Hf3C2O (P-3m1)

This crystal was derived from Hf3C2N (P-3m1; itself a constructed crystal) by replacing N by O.

How was it computed?
r2SCAN: meta-GGA DFT (our DFT code), gave the structure
PBEsol: plane-wave DFT (our DFT code), relaxed for itself
RPA@r2SCAN: random-phase approximation (VASP), at the r2SCAN geometry

Computing times, on virtual CPUs of a shared AMD EPYC server
Method | k-points | One run
r2SCAN (our DFT code) | 13×13×5 | 44 s on 1 CPU
PBEsol (our DFT code) | 13×13×5 | 37 s on 1 CPU
r2SCAN-L (VASP) | 13×13×5 | not given
r2SCAN+D3(BJ)-ATM (our DFT code) | 13×13×5 | 30 s on 1 CPU
HSE12s+SOC (our DFT code) | 11×11×4 | 2.5 min on 16 CPUs
HSE06 (our DFT code) | 11×11×4 | 55 s on 4 CPUs
RPA@r2SCAN (VASP) | n/a | not given
One run is the wall time to compute the 6-atom cell from scratch, at fixed geometry with those k-points, plus any analysis of its bands, orbitals and charges, which differs between methods. The RPA's time for a cell covers about twenty starts of its program, on the primitive cell and several k-meshes, which count as one run.

The formation energy's elemental references include diamond-cubic C. The RPA's numerical error is about 5 meV per atom in a crystal with a clear gap and 15 in one without, or at times three times that, so it doesn't resolve smaller differences. The density of states is a broadened average over interpolated bands, and can be 20% or more from the value at the Fermi level itself.

What does the calculation predict?
Method | Formation energy (eV/atom) | Volume per atom (Å³) | Bulk modulus (GPa) | Density of states at E_F (states/eV per atom)
r2SCAN | −1.684 | 12.37 | n/a | 0.25
PBEsol | −1.571 | 12.13 | 225 | 0.29
RPA@r2SCAN | −1.608 | n/a | n/a | n/a

It has no band gap in r2SCAN, and the states at the Fermi level are mainly Hf d. It has none in HSE12s+SOC or HSE06 either.

What is known of its stability?
At 0 K, r2SCAN finds no imaginary vibration at the zone centre.

Where are the atoms?
The crystal is trigonal (P-3m1). Its primitive cell in JSON:
{"lattice_angstrom": [[0.0, 2.8382, 1.6386], [0.0, -2.8382, 1.6386], [7.9816, 0.0, 0.0]], "species": ["C", "C", "O", "Hf", "Hf", "Hf"], "fractional": [[0.3333, 0.6667, 0.8247], [0.6667, 0.3333, 0.1753], [0.0, 0.0, 0.5], [0.0, 0.0, 0.0], [0.3333, 0.6667, 0.3152], [0.6667, 0.3333, 0.6848]]}